Relaxed structures: Fm-3m Al(100) on Fm-3m TaN(100)

16 cells of Al(100) on 13 of TaN(100), with [01-1] along [015]; the film is strained by −0.5% and −0.5% in the plane and +0.7% along its normal. The learned potential PET-MAD placed the film on the substrate, for up to three pairs of terminations. DFT then relaxed up to 6 Å on each side of the interface, with the rest of the substrate held and the rest of the film rigid, and the same atoms of each slab alone.

The interface (96 Al, 78 N and 78 Ta atoms), relaxed in r2SCAN+rVV10:
252
Lattice="-9.3095 -6.2063 0 6.2063 -9.3095 0 0 0 38.4" pbc="T T F"
N -3.381 -12.513 7.137
N -0.277 -12.513 7.137
N -6.484 -9.41 7.137
N -3.381 -9.41 7.137
N -0.277 -9.41 7.137
N 2.826 -9.41 7.137
N 5.929 -9.41 7.137
N -6.484 -6.307 7.137
N -3.381 -6.307 7.137
N -0.277 -6.307 7.137
N 2.826 -6.307 7.137
N -3.381 -3.204 7.137
N -0.277 -3.204 7.137
Ta -1.831 -14.068 7.498
Ta -4.934 -10.965 7.498
Ta -1.831 -10.965 7.498
Ta 1.273 -10.965 7.498
Ta -8.037 -7.862 7.498
Ta -4.934 -7.862 7.498
Ta -1.831 -7.862 7.498
Ta 1.272 -7.862 7.498
Ta 4.376 -7.862 7.498
Ta -4.934 -4.759 7.498
Ta -1.831 -4.759 7.498
Ta 1.272 -4.759 7.498
Ta -1.831 -1.655 7.498
Ta -3.341 -12.491 9.423
Ta -0.238 -12.491 9.423
Ta -6.444 -9.388 9.423
Ta -3.341 -9.388 9.423
Ta -0.238 -9.388 9.423
Ta 2.865 -9.388 9.423
Ta 5.969 -9.388 9.423
Ta -6.444 -6.285 9.423
Ta -3.341 -6.285 9.423
Ta -0.238 -6.285 9.423
Ta 2.865 -6.285 9.423
Ta -3.341 -3.182 9.423
Ta -0.238 -3.182 9.423
N -1.789 -14.04 9.675
N -4.892 -10.936 9.675
N -1.789 -10.936 9.675
N 1.314 -10.936 9.675
N -7.995 -7.833 9.675
N -4.892 -7.833 9.675
N -1.789 -7.833 9.675
N 1.314 -7.833 9.675
N 4.418 -7.833 9.675
N -4.892 -4.73 9.675
N -1.789 -4.73 9.675
N 1.314 -4.73 9.675
N -1.789 -1.627 9.675
N -3.404 -12.505 11.678
N -0.301 -12.505 11.678
N -6.507 -9.402 11.678
N -3.404 -9.402 11.678
N -0.301 -9.402 11.678
N 2.802 -9.402 11.678
N 5.905 -9.402 11.678
N -6.507 -6.299 11.678
N -3.404 -6.299 11.678
N -0.301 -6.299 11.678
N 2.802 -6.299 11.678
N -3.404 -3.196 11.678
N -0.301 -3.196 11.678
Ta -1.844 -14.054 11.889
Ta -4.947 -10.951 11.889
Ta -1.844 -10.951 11.889
Ta 1.259 -10.951 11.889
Ta -8.05 -7.848 11.889
Ta -4.947 -7.848 11.889
Ta -1.844 -7.848 11.889
Ta 1.259 -7.848 11.889
Ta 4.362 -7.848 11.889
Ta -4.947 -4.745 11.889
Ta -1.844 -4.745 11.889
Ta 1.259 -4.745 11.889
Ta -1.844 -1.641 11.889
Ta -3.3 -12.607 13.932
Ta -0.271 -12.305 13.915
Ta -0.272 -9.514 13.91
Ta -6.35 -9.257 13.872
Ta -3.451 -9.265 13.881
Ta 2.873 -9.256 13.887
Ta 5.969 -9.151 13.879
Ta -6.324 -6.354 13.905
Ta -3.442 -6.372 13.89
Ta -0.102 -6.256 13.911
Ta 2.667 -6.239 13.896
Ta -3.149 -3.179 13.887
Ta -0.415 -3.191 13.92
N -8.077 -7.796 14.042
N -4.882 -4.618 14.027
N -1.743 -1.435 14.028
N -1.578 -14.029 14.084
N -4.921 -10.964 14.098
N 1.49 -10.953 14.055
N -2.007 -10.867 14.059
N -1.756 -7.823 14.133
N -1.809 -4.928 14.103
N 1.311 -4.502 14.053
N 1.24 -7.922 14.185
N 4.314 -7.69 14.162
N -4.895 -7.84 14.503
N -0.225 -12.537 16.121
N -3.308 -12.393 16.142
N 5.823 -9.366 16.113
N 2.763 -6.325 16.127
N -0.242 -3.182 16.11
N -3.356 -3.111 16.133
Ta -1.641 -10.923 16.206
Ta 1.189 -10.867 16.213
N -6.513 -9.366 16.15
N -3.309 -9.401 16.242
N 2.899 -9.386 16.177
N -0.339 -9.255 16.159
N -3.442 -6.364 16.177
N -6.379 -6.22 16.186
N -0.217 -6.25 16.207
Ta -4.788 -4.724 16.224
Ta 1.336 -4.715 16.233
Ta -1.764 -1.727 16.171
Ta -1.873 -14.095 16.27
Ta -8.013 -7.709 16.262
Ta -1.904 -4.765 16.314
Ta -4.957 -10.952 16.359
Ta 4.395 -7.715 16.438
Ta 1.285 -7.93 16.474
Ta -1.832 -7.695 16.455
Ta -4.969 -7.931 16.58
N 1.346 -11.121 18.284
N -1.702 -11.003 18.256
N -4.921 -4.641 18.286
N 1.217 -4.622 18.293
N -1.752 -1.631 18.252
N -1.641 -13.919 18.371
Ta -3.248 -12.581 18.409
Ta -0.07 -9.479 18.421
Ta 2.729 -9.357 18.44
Ta 6.08 -9.367 18.367
N -8.104 -7.938 18.361
Ta -6.561 -6.274 18.439
Ta -3.181 -6.118 18.445
Ta 2.968 -6.111 18.404
N -1.699 -4.441 18.361
Ta -3.523 -9.365 18.486
Ta -6.483 -9.304 18.508
Ta -0.393 -6.136 18.523
N -4.827 -10.927 18.576
N -1.787 -7.971 18.601
N 4.373 -7.864 18.626
N 1.3 -7.607 18.613
N -4.831 -7.636 18.755
Ta -3.305 -3.135 18.814
Ta -0.171 -12.496 19.074
Ta -0.259 -3.09 19.12
Al -1.57 -8.16 20.572
Al 4.714 -7.864 20.605
Al 1.147 -7.441 20.585
Al -5.186 -7.742 20.698
Al -2.224 -12.468 21.115
Al -0.084 -10.614 21.107
Al -6.755 -5.404 21.109
Al 0.111 -0.838 21.081
Al -3.62 -10.066 21.205
Al 2.574 -9.674 21.193
Al -2.98 -5.902 21.207
Al 3.18 -5.504 21.163
Al -0.343 -4.948 21.16
Al -4.603 -3.619 21.201
Al 1.776 -3.107 21.155
Al -2.046 -2.637 21.217
Al -2.577 -14.381 23.03
Al -4.138 -12.104 23.041
Al -3.313 -8.09 22.986
Al 2.899 -7.487 22.98
Al -7.174 -7.399 23.046
Al -1.789 -10.452 23.133
Al 4.484 -9.763 23.069
Al -5.605 -9.687 23.069
Al 0.543 -8.908 23.061
Al -0.96 -6.678 23.077
Al -4.909 -5.814 23.064
Al 1.379 -5.131 23.145
Al -0.256 -12.771 23.175
Al 2.089 -11.292 23.24
Al -0.174 -2.8 23.184
Al -2.52 -4.287 23.251
Al -3.716 -10.106 25.136
Al 2.49 -9.313 25.142
Al -1.379 -8.568 25.133
Al -5.239 -7.778 25.098
Al 4.811 -7.803 25.1
Al 0.961 -7.021 25.137
Al -2.915 -6.269 25.146
Al -6.824 -5.458 25.146
Al 3.296 -5.482 25.138
Al -2.189 -12.44 25.154
Al 0.165 -10.882 25.189
Al -0.587 -4.703 25.19
Al -4.491 -3.941 25.194
Al 1.757 -3.143 25.162
Al -2.144 -2.33 25.196
Al 0.191 -0.809 25.151
Al -2.541 -14.386 27.18
Al -0.213 -12.834 27.18
Al -4.092 -12.058 27.18
Al 2.114 -11.282 27.18
Al -1.765 -10.507 27.18
Al -5.644 -9.731 27.18
Al 4.441 -9.731 27.18
Al 0.563 -8.955 27.18
Al -3.316 -8.179 27.18
Al -7.195 -7.403 27.18
Al 2.89 -7.403 27.18
Al -0.989 -6.628 27.18
Al -4.868 -5.852 27.18
Al 1.338 -5.076 27.18
Al -2.541 -4.3 27.18
Al -0.213 -2.749 27.18
Al -2.154 -12.448 29.202
Al 0.173 -10.896 29.202
Al -3.706 -10.12 29.202
Al 2.5 -9.344 29.202
Al -1.379 -8.569 29.202
Al -5.258 -7.793 29.202
Al 4.828 -7.793 29.202
Al 0.949 -7.017 29.202
Al -2.93 -6.241 29.202
Al -6.809 -5.465 29.202
Al 3.276 -5.465 29.202
Al -0.603 -4.69 29.202
Al -4.482 -3.914 29.202
Al 1.724 -3.138 29.202
Al -2.154 -2.362 29.202
Al 0.173 -0.811 29.202
Al -2.541 -14.388 31.239
Al -0.214 -12.836 31.239
Al -4.093 -12.061 31.239
Al 2.113 -11.285 31.239
Al -1.766 -10.509 31.239
Al -5.644 -9.733 31.239
Al 4.441 -9.733 31.239
Al 0.562 -8.957 31.239
Al -3.317 -8.182 31.239
Al -7.196 -7.406 31.239
Al 2.889 -7.406 31.239
Al -0.99 -6.63 31.239
Al -4.869 -5.854 31.239
Al 1.338 -5.079 31.239
Al -2.541 -4.303 31.239
Al -0.214 -2.751 31.239

The slab of Fm-3m TaN(100) alone (78 N and 78 Ta atoms), relaxed in r2SCAN+rVV10:
156
Lattice="-9.3095 -6.2063 0 6.2063 -9.3095 0 0 0 25.6" pbc="T T F"
N -3.381 -12.513 7.028
N -0.277 -12.513 7.028
N -6.484 -9.41 7.028
N -3.381 -9.41 7.028
N -0.277 -9.41 7.028
N 2.826 -9.41 7.028
N 5.929 -9.41 7.028
N -6.484 -6.307 7.028
N -3.381 -6.307 7.028
N -0.277 -6.307 7.028
N 2.826 -6.307 7.028
N -3.381 -3.204 7.028
N -0.277 -3.204 7.028
Ta -1.831 -14.068 7.389
Ta -4.934 -10.965 7.389
Ta -1.831 -10.965 7.389
Ta 1.273 -10.965 7.389
Ta -8.037 -7.862 7.389
Ta -4.934 -7.862 7.389
Ta -1.831 -7.862 7.389
Ta 1.272 -7.862 7.389
Ta 4.376 -7.862 7.389
Ta -4.934 -4.759 7.389
Ta -1.831 -4.759 7.389
Ta 1.272 -4.759 7.389
Ta -1.831 -1.655 7.389
Ta -3.341 -12.491 9.314
Ta -0.238 -12.491 9.314
Ta -6.444 -9.388 9.314
Ta -3.341 -9.388 9.314
Ta -0.238 -9.388 9.314
Ta 2.865 -9.388 9.314
Ta 5.969 -9.388 9.314
Ta -6.444 -6.285 9.314
Ta -3.341 -6.285 9.314
Ta -0.238 -6.285 9.314
Ta 2.865 -6.285 9.314
Ta -3.341 -3.182 9.314
Ta -0.238 -3.182 9.314
N -1.789 -14.04 9.566
N -4.892 -10.936 9.566
N -1.789 -10.936 9.566
N 1.314 -10.936 9.566
N -7.995 -7.833 9.566
N -4.892 -7.833 9.566
N -1.789 -7.833 9.566
N 1.314 -7.833 9.566
N 4.418 -7.833 9.566
N -4.892 -4.73 9.566
N -1.789 -4.73 9.566
N 1.314 -4.73 9.566
N -1.789 -1.627 9.566
N -3.404 -12.505 11.569
N -0.301 -12.505 11.569
N -6.507 -9.402 11.569
N -3.404 -9.402 11.569
N -0.301 -9.402 11.569
N 2.802 -9.402 11.569
N 5.905 -9.402 11.569
N -6.507 -6.299 11.569
N -3.404 -6.299 11.569
N -0.301 -6.299 11.569
N 2.802 -6.299 11.569
N -3.404 -3.196 11.569
N -0.301 -3.196 11.569
Ta -1.844 -14.054 11.78
Ta -4.947 -10.951 11.78
Ta -1.844 -10.951 11.78
Ta 1.259 -10.951 11.78
Ta -8.05 -7.848 11.78
Ta -4.947 -7.848 11.78
Ta -1.844 -7.848 11.78
Ta 1.259 -7.848 11.78
Ta 4.362 -7.848 11.78
Ta -4.947 -4.745 11.78
Ta -1.844 -4.745 11.78
Ta 1.259 -4.745 11.78
Ta -1.844 -1.641 11.78
Ta -3.104 -15.387 13.744
Ta -3.102 -12.283 13.744
Ta 0.004 -12.282 13.744
Ta -6.203 -9.179 13.743
Ta -3.099 -9.182 13.744
Ta 0.002 -9.181 13.745
Ta 3.105 -9.181 13.746
Ta -6.202 -6.076 13.743
Ta -3.1 -6.074 13.745
Ta 0.001 -6.077 13.744
Ta 3.104 -6.076 13.745
Ta -3.1 -2.977 13.745
Ta 0.004 -2.975 13.748
N -1.563 -13.837 14.05
N -4.667 -10.731 14.049
N -1.56 -10.737 14.052
N 1.54 -10.735 14.053
N -7.768 -7.63 14.05
N -4.664 -7.633 14.05
N -1.561 -7.632 14.052
N 1.541 -7.631 14.053
N 4.644 -7.633 14.05
N -4.663 -4.53 14.053
N -1.563 -4.529 14.055
N 1.543 -4.531 14.054
N -1.56 -1.427 14.052
N -3.205 -12.352 16.016
N -0.096 -12.364 16.013
N -6.306 -9.251 16.014
N -3.196 -9.259 16.015
N -0.096 -9.252 16.017
N 3.006 -9.258 16.02
N 6.111 -9.254 16.011
N -6.301 -6.151 16.018
N -3.202 -6.155 16.015
N 3.013 -6.157 16.014
N -0.097 -6.149 16.019
N -0.093 -3.054 16.019
N -3.197 -3.042 16.018
Ta -1.644 -13.901 16.241
Ta -4.746 -10.797 16.243
Ta -1.632 -10.802 16.246
Ta 1.461 -10.803 16.245
Ta -7.844 -7.694 16.241
Ta -4.738 -7.701 16.244
Ta -1.64 -7.695 16.244
Ta 1.465 -7.695 16.246
Ta 4.571 -7.698 16.242
Ta -4.739 -4.592 16.245
Ta -1.642 -4.595 16.247
Ta 1.474 -4.597 16.244
Ta -1.63 -1.487 16.246
Ta -3.024 -15.334 18.169
Ta -3.012 -12.229 18.171
Ta 0.086 -12.217 18.172
Ta -6.132 -9.121 18.17
Ta -3.022 -9.119 18.17
Ta 0.08 -9.116 18.173
Ta 3.18 -9.115 18.173
Ta -6.125 -6.008 18.171
Ta -3.018 -6.01 18.173
Ta 0.087 -6.015 18.175
Ta 3.176 -6.01 18.171
Ta -3.019 -2.911 18.173
Ta 0.076 -2.915 18.173
N -1.488 -13.793 18.567
N -4.59 -10.69 18.559
N -1.488 -10.688 18.57
N 1.617 -10.686 18.568
N -7.695 -7.586 18.565
N -4.594 -7.585 18.561
N -1.491 -7.583 18.568
N 1.616 -7.586 18.575
N 4.716 -7.583 18.561
N -4.589 -4.48 18.572
N -1.485 -4.481 18.572
N 1.615 -4.478 18.575
N -1.491 -1.377 18.573

The strained slab of Fm-3m Al(100) alone (96 Al atoms), relaxed in r2SCAN+rVV10:
96
Lattice="-9.3095 -6.2063 0 6.2063 -9.3095 0 0 0 24" pbc="T T F"
Al -2.2 -12.435 6.862
Al 0.128 -10.883 6.862
Al -3.751 -10.107 6.862
Al 2.455 -9.332 6.862
Al -1.424 -8.556 6.862
Al -5.303 -7.78 6.862
Al 4.783 -7.78 6.862
Al 0.904 -7.004 6.862
Al -2.975 -6.228 6.862
Al -6.854 -5.453 6.862
Al 3.231 -5.453 6.862
Al -0.648 -4.677 6.862
Al -4.527 -3.901 6.862
Al 1.68 -3.125 6.862
Al -2.199 -2.349 6.862
Al 0.128 -0.798 6.862
Al -2.587 -14.374 8.888
Al -0.26 -12.823 8.888
Al -4.139 -12.047 8.888
Al 2.067 -11.271 8.888
Al -1.812 -10.495 8.888
Al -5.691 -9.72 8.888
Al 4.395 -9.72 8.888
Al 0.516 -8.944 8.888
Al -3.363 -8.168 8.888
Al -7.242 -7.392 8.888
Al 2.843 -7.392 8.888
Al -1.036 -6.616 8.888
Al -4.915 -5.84 8.888
Al 1.292 -5.065 8.888
Al -2.587 -4.289 8.888
Al -0.26 -2.737 8.888
Al -2.199 -12.435 10.955
Al 0.128 -10.883 10.955
Al -3.751 -10.107 10.955
Al 2.455 -9.332 10.955
Al -1.424 -8.556 10.955
Al -5.303 -7.78 10.955
Al 4.783 -7.78 10.955
Al 0.904 -7.004 10.955
Al -2.975 -6.229 10.955
Al -6.854 -5.453 10.955
Al 3.231 -5.453 10.955
Al -0.648 -4.677 10.955
Al -4.527 -3.901 10.955
Al 1.68 -3.125 10.955
Al -2.199 -2.35 10.955
Al 0.128 -0.798 10.955
Al -2.587 -14.374 13.013
Al -0.26 -12.823 13.013
Al -4.139 -12.047 13.013
Al 2.068 -11.271 13.013
Al -1.811 -10.495 13.013
Al -5.69 -9.719 13.013
Al 4.395 -9.719 13.013
Al 0.516 -8.944 13.013
Al -3.363 -8.168 13.013
Al -7.242 -7.392 13.013
Al 2.843 -7.392 13.013
Al -1.036 -6.616 13.013
Al -4.915 -5.84 13.013
Al 1.292 -5.065 13.013
Al -2.587 -4.289 13.013
Al -0.26 -2.737 13.013
Al -2.201 -12.436 15.035
Al 0.126 -10.884 15.035
Al -3.753 -10.109 15.035
Al 2.454 -9.333 15.035
Al -1.425 -8.557 15.035
Al -5.304 -7.781 15.035
Al 4.781 -7.781 15.035
Al 0.902 -7.006 15.035
Al -2.977 -6.23 15.035
Al -6.856 -5.454 15.035
Al 3.229 -5.454 15.035
Al -0.649 -4.678 15.035
Al -4.529 -3.902 15.035
Al 1.678 -3.127 15.035
Al -2.201 -2.351 15.035
Al 0.126 -0.799 15.035
Al -2.588 -14.377 17.073
Al -0.261 -12.825 17.073
Al -4.14 -12.049 17.073
Al 2.067 -11.274 17.073
Al -1.812 -10.498 17.073
Al -5.691 -9.722 17.073
Al 4.394 -9.722 17.073
Al 0.515 -8.946 17.073
Al -3.364 -8.17 17.073
Al -7.243 -7.394 17.073
Al 2.842 -7.395 17.073
Al -1.036 -6.619 17.073
Al -4.915 -5.843 17.073
Al 1.291 -5.067 17.073
Al -2.588 -4.291 17.073
Al -0.261 -2.74 17.073
